Relaxed point defects in Ba2FeCuO5 (P4/mmm)

Each is one defect in a periodic cell, named by the atoms that it adds and removes. Nearby atoms may have rearranged, and its site needn't be the most stable one. Unless it was free, the lattice is the bulk crystal's, which may come from another functional.

One O vacancy (Ba16Cu8Fe8O39, net moment 0.7 μB), relaxed in r2SCAN+U:
71
Lattice="5.6176 -5.6176 -7.8368 -5.6176 -5.6176 -7.8368 -5.6176 5.6176 -7.8368" pbc="T T T"
O -4.706 -4.704 -19.609
Cu -3.378 -3.377 -19.588
Ba -3.389 -6.195 -17.628
Ba -6.196 -3.387 -17.627
O -2.042 -7.688 -15.668
Fe -0.592 -6.215 -15.668
O -4.711 -4.71 -15.668
O -2.081 -4.716 -15.668
Cu -3.415 -3.414 -15.668
O -4.716 -2.081 -15.668
O -2.104 -2.104 -15.668
O -7.69 -2.04 -15.668
Fe -0.772 -0.771 -15.668
Fe -6.218 -0.587 -15.668
O -0.519 -0.518 -13.782
Ba -0.611 -8.983 -13.654
Ba -3.389 -6.195 -13.708
O -0.57 -6.199 -13.709
Ba -6.196 -3.387 -13.709
Ba -0.571 -3.419 -13.69
Ba -8.984 -0.61 -13.653
O -6.2 -0.569 -13.709
Ba -3.421 -0.57 -13.69
O 0.91 -7.67 -11.751
O 0.901 -4.716 -11.75
Cu 2.226 -3.39 -11.75
O -7.682 -2.063 -11.75
O 0.897 -2.064 -11.757
O -2.042 -2.041 -11.777
Fe -6.185 -0.566 -11.75
Fe -0.578 -0.575 -11.757
O -7.672 0.911 -11.751
O -2.065 0.898 -11.757
O -2.064 -7.681 -11.75
Fe -0.567 -6.183 -11.75
O -4.706 -4.704 -11.728
O -2.054 -4.706 -11.749
Cu -3.378 -3.377 -11.749
O -4.708 -2.053 -11.749
O -4.717 0.902 -11.75
Cu -3.391 2.228 -11.75
Ba -3.367 -6.227 -9.846
O -0.582 -6.186 -9.791
Ba 2.197 -6.188 -9.81
Ba -6.229 -3.365 -9.846
Ba -0.563 -3.377 -9.799
O -6.188 -0.581 -9.791
Ba -3.379 -0.563 -9.798
O -0.554 -0.553 -9.805
Ba -6.189 2.198 -9.81
O -2.215 -4.751 -7.832
O 0.901 -4.718 -7.832
O 3.603 -4.727 -7.832
Cu 2.249 -3.399 -7.832
Cu -3.251 -3.251 -7.832
O -4.751 -2.216 -7.832
O 0.937 -2.069 -7.832
O -1.928 -1.927 -7.832
Fe -0.571 -0.569 -7.832
O -4.719 0.902 -7.832
O -2.07 0.938 -7.832
Cu -3.4 2.25 -7.832
O -4.728 3.604 -7.832
Ba -0.563 -3.377 -5.865
Ba -3.379 -0.563 -5.865
O -0.554 -0.553 -5.859
O 0.897 -2.064 -3.906
O -2.042 -2.041 -3.886
Fe -0.578 -0.575 -3.906
O -2.065 0.898 -3.907
O -0.519 -0.518 -1.881
